Relaxed structures from a DFT study of Al(CH3CH(CH3)O)(C2H5)2 adsorbed on Al-terminated γ-TiAl(110)

They can include metastable forms and reference structures, such as a clean host or a free molecule. Learned potentials proposed many of the starting structures, and made any amorphous part.

A slab (Al49C7H17OTi36), relaxed in rev-vdW-DF2 with the first 48 atoms held:
110
Lattice="12.1905 0 0 -4.0635 11.2331 0 0 0 27.5" pbc="T T F"
Al 0 1.404 6
Al 4.064 1.404 6
Al 8.127 1.404 6
Al 0 4.212 6
Al 4.064 4.212 6
Al 8.127 4.212 6
Al 0 7.021 6
Al 4.064 7.021 6
Al 8.127 7.021 6
Al 0 9.829 6
Al 4.064 9.829 6
Al 8.127 9.829 6
Ti 2.032 0 7.404
Ti 6.095 0 7.404
Ti 10.159 0 7.404
Ti 2.032 2.808 7.404
Ti 6.095 2.808 7.404
Ti 10.159 2.808 7.404
Ti -2.032 5.617 7.404
Ti 2.032 5.617 7.404
Ti 6.095 5.617 7.404
Ti -2.032 8.425 7.404
Ti 2.032 8.425 7.404
Ti 6.095 8.425 7.404
Al 0 1.404 8.808
Al 4.064 1.404 8.808
Al 8.127 1.404 8.808
Al 0 4.212 8.808
Al 4.064 4.212 8.808
Al 8.127 4.212 8.808
Al 0 7.021 8.808
Al 4.064 7.021 8.808
Al 8.127 7.021 8.808
Al 0 9.829 8.808
Al 4.064 9.829 8.808
Al 8.127 9.829 8.808
Ti 2.032 0 10.212
Ti 6.095 0 10.212
Ti 10.159 0 10.212
Ti 2.032 2.808 10.212
Ti 6.095 2.808 10.212
Ti 10.159 2.808 10.212
Ti -2.032 5.617 10.212
Ti 2.032 5.617 10.212
Ti 6.095 5.617 10.212
Ti -2.032 8.425 10.212
Ti 2.032 8.425 10.212
Ti 6.095 8.425 10.212
Al -0.001 1.391 11.637
Al 4.068 1.402 11.632
Al 8.123 1.398 11.632
Al -0.003 4.207 11.629
Al 4.062 4.209 11.633
Al 8.131 4.22 11.627
Al 0.004 7.02 11.622
Al 4.059 7.021 11.627
Al 8.127 7.035 11.645
Al 0.014 9.837 11.648
Al 4.05 9.836 11.643
Al 8.127 9.819 11.652
Ti 2.013 2.796 13.044
Ti 6.106 2.82 13.024
Ti 10.165 2.802 13.037
Ti -2.031 5.626 13.035
Ti 2.026 5.606 13.025
Ti 6.1 5.622 13.042
Ti 2.036 8.431 13.041
Ti 6.095 0.005 13.116
Ti -1.968 8.436 13.086
Ti 6.034 8.434 13.083
Ti -2.015 11.216 13.069
Ti 6.085 11.213 13.062
Al 4.061 1.432 14.331
Al 8.151 1.425 14.335
Al 8.14 4.225 14.342
Al 0.017 6.987 14.331
Al 4.042 6.989 14.346
Al -0.007 1.386 14.37
Al -0.006 4.206 14.354
Al 4.059 4.203 14.35
Al 8.129 7.038 14.36
Al 8.122 9.813 14.381
Al -0.017 9.808 14.566
Al 4.048 9.822 14.553
Al 2.154 10.948 16.04
O 0.607 9.905 16.338
H 4.868 9.554 16.472
H 7.319 2.776 16.798
C 3.836 9.792 16.818
H 2.904 7.802 16.877
H -1.316 8.025 16.945
H -2.003 10.506 16.887
H 5.131 1.684 17.285
C 6.064 1.115 17.462
H 4.054 10.619 17.518
H 3.13 0.496 17.624
H 0.289 7.575 17.596
C 3.307 8.56 17.57
C -0.115 9.712 17.597
C 7.216 2.102 17.666
C -0.562 8.263 17.712
C -1.277 10.688 17.696
H 8.189 1.597 17.795
H 4.091 8.076 18.175
H 2.489 8.829 18.255
H 5.893 0.563 18.408
H 0.612 9.932 18.396
H 7.071 2.747 18.549
H -1.016 8.088 18.7
H -1.794 10.559 18.66

A slab (Al49C7H17OTi36), relaxed in rev-vdW-DF2 with the first 48 atoms held:
110
Lattice="12.1905 0 0 -4.0635 11.2331 0 0 0 27.5" pbc="T T F"
Al 0 1.404 6
Al 4.064 1.404 6
Al 8.127 1.404 6
Al 0 4.212 6
Al 4.064 4.212 6
Al 8.127 4.212 6
Al 0 7.021 6
Al 4.064 7.021 6
Al 8.127 7.021 6
Al 0 9.829 6
Al 4.064 9.829 6
Al 8.127 9.829 6
Ti 2.032 0 7.404
Ti 6.095 0 7.404
Ti 10.159 0 7.404
Ti 2.032 2.808 7.404
Ti 6.095 2.808 7.404
Ti 10.159 2.808 7.404
Ti -2.032 5.617 7.404
Ti 2.032 5.617 7.404
Ti 6.095 5.617 7.404
Ti -2.032 8.425 7.404
Ti 2.032 8.425 7.404
Ti 6.095 8.425 7.404
Al 0 1.404 8.808
Al 4.064 1.404 8.808
Al 8.127 1.404 8.808
Al 0 4.212 8.808
Al 4.064 4.212 8.808
Al 8.127 4.212 8.808
Al 0 7.021 8.808
Al 4.064 7.021 8.808
Al 8.127 7.021 8.808
Al 0 9.829 8.808
Al 4.064 9.829 8.808
Al 8.127 9.829 8.808
Ti 2.032 0 10.212
Ti 6.095 0 10.212
Ti 10.159 0 10.212
Ti 2.032 2.808 10.212
Ti 6.095 2.808 10.212
Ti 10.159 2.808 10.212
Ti -2.032 5.617 10.212
Ti 2.032 5.617 10.212
Ti 6.095 5.617 10.212
Ti -2.032 8.425 10.212
Ti 2.032 8.425 10.212
Ti 6.095 8.425 10.212
Al 0.001 1.403 11.635
Al 4.063 1.413 11.625
Al 8.123 1.399 11.629
Al -0.001 4.215 11.637
Al 4.067 4.226 11.633
Al 8.122 4.208 11.621
Al -0.002 7.005 11.63
Al 0 9.827 11.62
Al 4.067 9.821 11.631
Al 8.127 9.83 11.631
Al 4.077 7.028 11.667
Al 8.122 7.03 11.656
Ti 2.061 0.009 13.032
Ti 2.031 2.817 13.039
Ti 6.088 2.819 13.027
Ti 10.16 2.792 13.04
Ti 10.128 5.611 13.039
Ti -2.004 8.422 13.017
Ti 1.989 8.406 13.043
Ti 2.002 11.232 13.032
Ti 6.096 11.226 13.042
Ti 2.052 5.626 13.088
Ti 6.129 5.639 13.079
Ti 6.12 8.438 13.124
Al 8.104 1.391 14.341
Al 4.071 4.201 14.341
Al 8.118 4.173 14.334
Al 3.998 9.855 14.304
Al 8.191 9.854 14.329
Al 0.015 1.4 14.357
Al 4.064 1.413 14.354
Al -0.016 4.213 14.362
Al -0.039 7.006 14.376
Al -0.01 9.823 14.363
Al 3.99 6.997 14.558
Al 8.226 7.024 14.714
Al 5.995 8.497 15.819
O 4.625 7.306 16.312
C 8.473 6.804 16.739
H 8.743 5.737 16.855
H -1.656 7.5 16.897
H 2.148 6.372 16.997
H 9.28 0.089 17.067
H 4.134 4.77 17.265
H 7.527 6.91 17.303
H -2.846 8.753 17.257
H 7.373 10.062 17.345
C -2.634 7.678 17.375
H 2.333 8.088 17.45
C 6.413 9.531 17.472
C 4.149 6.909 17.635
C 2.639 7.062 17.702
H 5.707 5.403 17.825
C 5.32 10.546 17.844
C 4.617 5.495 17.941
H 4.329 10.073 17.954
H 4.621 7.61 18.343
H 6.582 8.829 18.309
H -2.515 7.481 18.455
H 2.28 6.829 18.716
H 5.538 11.065 18.792
H 4.351 5.223 18.974

A slab (Al49C7H17OTi36), relaxed in rev-vdW-DF2 with the first 48 atoms held:
110
Lattice="12.1905 0 0 -4.0635 11.2331 0 0 0 27.5" pbc="T T F"
Al 0 1.404 6
Al 4.064 1.404 6
Al 8.127 1.404 6
Al 0 4.212 6
Al 4.064 4.212 6
Al 8.127 4.212 6
Al 0 7.021 6
Al 4.064 7.021 6
Al 8.127 7.021 6
Al 0 9.829 6
Al 4.064 9.829 6
Al 8.127 9.829 6
Ti 2.032 0 7.404
Ti 6.095 0 7.404
Ti 10.159 0 7.404
Ti 2.032 2.808 7.404
Ti 6.095 2.808 7.404
Ti 10.159 2.808 7.404
Ti -2.032 5.617 7.404
Ti 2.032 5.617 7.404
Ti 6.095 5.617 7.404
Ti -2.032 8.425 7.404
Ti 2.032 8.425 7.404
Ti 6.095 8.425 7.404
Al 0 1.404 8.808
Al 4.064 1.404 8.808
Al 8.127 1.404 8.808
Al 0 4.212 8.808
Al 4.064 4.212 8.808
Al 8.127 4.212 8.808
Al 0 7.021 8.808
Al 4.064 7.021 8.808
Al 8.127 7.021 8.808
Al 0 9.829 8.808
Al 4.064 9.829 8.808
Al 8.127 9.829 8.808
Ti 2.032 0 10.212
Ti 6.095 0 10.212
Ti 10.159 0 10.212
Ti 2.032 2.808 10.212
Ti 6.095 2.808 10.212
Ti 10.159 2.808 10.212
Ti -2.032 5.617 10.212
Ti 2.032 5.617 10.212
Ti 6.095 5.617 10.212
Ti -2.032 8.425 10.212
Ti 2.032 8.425 10.212
Ti 6.095 8.425 10.212
Al 0.014 1.413 11.648
Al 4.051 1.41 11.647
Al 0.004 4.209 11.63
Al 4.062 4.21 11.627
Al 8.125 4.198 11.635
Al -0.001 7.017 11.631
Al 4.069 7.028 11.631
Al 8.124 7.018 11.629
Al -0.004 9.828 11.623
Al 4.065 9.844 11.647
Al 8.131 9.83 11.624
Al 8.126 1.391 11.653
Ti 2.032 0.007 13.04
Ti 2.045 5.625 13.022
Ti 6.105 5.612 13.038
Ti 10.137 5.604 13.04
Ti -2.035 8.416 13.023
Ti 2.038 8.428 13.039
Ti 6.093 8.437 13.041
Ti 6.025 0.008 13.091
Ti 10.228 0.014 13.093
Ti 2.032 2.815 13.109
Ti 6.087 2.787 13.064
Ti 10.165 2.787 13.065
Al -0.024 4.239 14.322
Al 4.081 4.235 14.317
Al -0.007 7.009 14.345
Al -0.021 9.791 14.336
Al 8.149 9.796 14.338
Al 8.125 1.385 14.381
Al 8.123 4.194 14.369
Al 4.073 7.027 14.355
Al 8.126 7.013 14.351
Al 4.065 9.847 14.36
Al -0.01 1.4 14.625
Al 4.081 1.383 14.566
Al 1.938 2.626 15.941
O 3.424 1.547 16.332
H 0.029 0.24 16.762
C 0.201 1.333 16.782
H 10.267 1.811 16.894
H 5.953 2.25 17.049
H 0.915 4.701 17.011
H 2.647 4.8 17.031
H 1.324 10.964 16.97
C 1.815 4.112 17.281
C 11.198 2.048 17.431
H -0.882 3.143 17.397
H 1.069 1.386 17.477
H -0.284 10.419 17.535
C 4.077 1.335 17.623
H 4.776 3.392 17.75
C 0.528 11.141 17.711
C 5.175 2.369 17.82
H 3.29 1.479 18.384
H 11.062 1.757 18.487
H 0.945 10.954 18.712
H 5.643 2.246 18.808
C 1.801 3.845 18.794
H 1.032 3.111 19.083
H 2.768 3.462 19.152
H 1.594 4.763 19.369

A slab (Al49C7H17OTi36), relaxed in rev-vdW-DF2 with the first 48 atoms held:
110
Lattice="12.1905 0 0 -4.0635 11.2331 0 0 0 27.5" pbc="T T F"
Al 0 1.404 6
Al 4.064 1.404 6
Al 8.127 1.404 6
Al 0 4.212 6
Al 4.064 4.212 6
Al 8.127 4.212 6
Al 0 7.021 6
Al 4.064 7.021 6
Al 8.127 7.021 6
Al 0 9.829 6
Al 4.064 9.829 6
Al 8.127 9.829 6
Ti 2.032 0 7.404
Ti 6.095 0 7.404
Ti 10.159 0 7.404
Ti 2.032 2.808 7.404
Ti 6.095 2.808 7.404
Ti 10.159 2.808 7.404
Ti -2.032 5.617 7.404
Ti 2.032 5.617 7.404
Ti 6.095 5.617 7.404
Ti -2.032 8.425 7.404
Ti 2.032 8.425 7.404
Ti 6.095 8.425 7.404
Al 0 1.404 8.808
Al 4.064 1.404 8.808
Al 8.127 1.404 8.808
Al 0 4.212 8.808
Al 4.064 4.212 8.808
Al 8.127 4.212 8.808
Al 0 7.021 8.808
Al 4.064 7.021 8.808
Al 8.127 7.021 8.808
Al 0 9.829 8.808
Al 4.064 9.829 8.808
Al 8.127 9.829 8.808
Ti 2.032 0 10.212
Ti 6.095 0 10.212
Ti 10.159 0 10.212
Ti 2.032 2.808 10.212
Ti 6.095 2.808 10.212
Ti 10.159 2.808 10.212
Ti -2.032 5.617 10.212
Ti 2.032 5.617 10.212
Ti 6.095 5.617 10.212
Ti -2.032 8.425 10.212
Ti 2.032 8.425 10.212
Ti 6.095 8.425 10.212
Al -0.002 1.391 11.634
Al 4.066 1.414 11.618
Al 8.125 1.397 11.633
Al -0.004 4.206 11.616
Al 4.064 4.221 11.636
Al 8.13 4.221 11.633
Al -0.005 7.021 11.641
Al 4.054 7.02 11.641
Al 8.139 7.032 11.644
Al -0.004 9.825 11.639
Al 4.054 9.828 11.64
Al 8.14 9.816 11.646
Ti 2.026 2.806 13.024
Ti 6.118 2.823 13.033
Ti 10.143 2.798 13.028
Ti -2.026 5.618 13.042
Ti -2.018 11.231 13.033
Ti 6.063 0.006 13.053
Ti 2 5.613 13.059
Ti 6.105 5.633 13.06
Ti -1.947 8.412 13.144
Ti 2.009 8.423 13.051
Ti 6.064 8.424 13.072
Ti 6.1 11.214 13.06
Al 4.072 1.458 14.311
Al -0.006 4.167 14.313
Al 0.001 1.39 14.358
Al 8.123 1.398 14.355
Al 4.058 4.221 14.351
Al 8.138 4.218 14.368
Al 4.027 7.016 14.382
Al 8.129 7.028 14.355
Al 4.026 9.829 14.375
Al 8.15 9.82 14.356
Al 0.077 9.911 14.54
Al 0.061 6.936 14.575
Al -1.649 8.293 15.998
O -0.465 9.72 16.322
H 0.999 6.744 16.709
H 5.667 0.223 16.827
H -0.271 4.622 16.796
C -0.106 6.809 16.769
H 3.211 1.071 17.122
H -1.777 5.443 17.204
H 8.547 7.233 17.183
H 8.439 8.973 17.25
C -0.684 5.501 17.322
C 9.145 8.136 17.422
H 2.005 9.807 17.371
H -0.217 7.595 17.543
C -0.09 10.327 17.593
C 1.385 10.69 17.588
H -2.06 11.209 17.836
C 3.061 0.278 17.872
H -0.447 5.363 18.39
H -0.259 9.553 18.363
H 1.675 11.088 18.572
H 3.272 0.698 18.867
C -2.659 8.098 18.909
H -1.929 7.304 19.129
H -2.218 9.05 19.24
H 8.656 7.914 19.552

A slab (Al49C7H17OTi36), relaxed in rev-vdW-DF2 with the first 48 atoms held:
110
Lattice="12.1905 0 0 -4.0635 11.2331 0 0 0 27.5" pbc="T T F"
Al 0 1.404 6
Al 4.064 1.404 6
Al 8.127 1.404 6
Al 0 4.212 6
Al 4.064 4.212 6
Al 8.127 4.212 6
Al 0 7.021 6
Al 4.064 7.021 6
Al 8.127 7.021 6
Al 0 9.829 6
Al 4.064 9.829 6
Al 8.127 9.829 6
Ti 2.032 0 7.404
Ti 6.095 0 7.404
Ti 10.159 0 7.404
Ti 2.032 2.808 7.404
Ti 6.095 2.808 7.404
Ti 10.159 2.808 7.404
Ti -2.032 5.617 7.404
Ti 2.032 5.617 7.404
Ti 6.095 5.617 7.404
Ti -2.032 8.425 7.404
Ti 2.032 8.425 7.404
Ti 6.095 8.425 7.404
Al 0 1.404 8.808
Al 4.064 1.404 8.808
Al 8.127 1.404 8.808
Al 0 4.212 8.808
Al 4.064 4.212 8.808
Al 8.127 4.212 8.808
Al 0 7.021 8.808
Al 4.064 7.021 8.808
Al 8.127 7.021 8.808
Al 0 9.829 8.808
Al 4.064 9.829 8.808
Al 8.127 9.829 8.808
Ti 2.032 0 10.212
Ti 6.095 0 10.212
Ti 10.159 0 10.212
Ti 2.032 2.808 10.212
Ti 6.095 2.808 10.212
Ti 10.159 2.808 10.212
Ti -2.032 5.617 10.212
Ti 2.032 5.617 10.212
Ti 6.095 5.617 10.212
Ti -2.032 8.425 10.212
Ti 2.032 8.425 10.212
Ti 6.095 8.425 10.212
Al -0.001 1.389 11.631
Al 0 4.21 11.62
Al 4.065 4.213 11.631
Al 8.123 4.205 11.63
Al 0.001 7.026 11.624
Al 4.065 7.02 11.635
Al 8.128 7.021 11.63
Al 0.007 9.829 11.62
Al 4.061 9.838 11.634
Al 8.123 9.832 11.638
Al 4.071 1.415 11.657
Al 8.116 1.411 11.665
Ti 2.06 0 13.042
Ti 2.005 2.804 13.019
Ti 10.2 2.79 13.045
Ti -2.008 5.616 13.031
Ti 2.006 5.622 13.03
Ti 6.098 5.613 13.042
Ti -2.033 8.428 13.032
Ti 2.036 8.436 13.03
Ti 6.099 8.417 13.044
Ti 6.076 0.022 13.076
Ti 10.13 0.007 13.089
Ti 6.074 2.822 13.123
Al 4.002 4.238 14.328
Al 8.192 4.24 14.301
Al 0.001 7.024 14.349
Al 8.147 7.02 14.348
Al 0.009 9.799 14.329
Al 4.057 9.809 14.347
Al 0.033 1.391 14.377
Al 0.009 4.209 14.363
Al 4.05 7.012 14.354
Al 8.139 9.833 14.362
Al 8.195 1.381 14.562
Al 3.972 1.408 14.711
Al 6.191 2.889 15.818
O 7.564 1.705 16.318
C 3.759 1.168 16.739
H 3.505 0.096 16.849
H 1.688 1.827 16.924
H 10.145 1.137 17.021
H 6.924 5.738 17.04
H 4.71 1.28 17.294
H 2.861 3.1 17.275
H 4.784 4.446 17.318
H 4.355 10.496 17.261
C 2.669 2.021 17.392
H 9.71 2.804 17.482
C 5.753 3.934 17.459
C 8.082 1.372 17.642
C 9.554 1.743 17.726
C 6.821 4.976 17.83
H 2.696 10.888 17.801
C 3.759 11.135 17.934
H 7.817 4.522 17.968
H 5.588 3.24 18.304
H 7.505 1.991 18.35
H 2.566 1.818 18.472
H 9.934 1.558 18.742
H 6.577 5.509 18.764
H 4.048 10.898 18.969
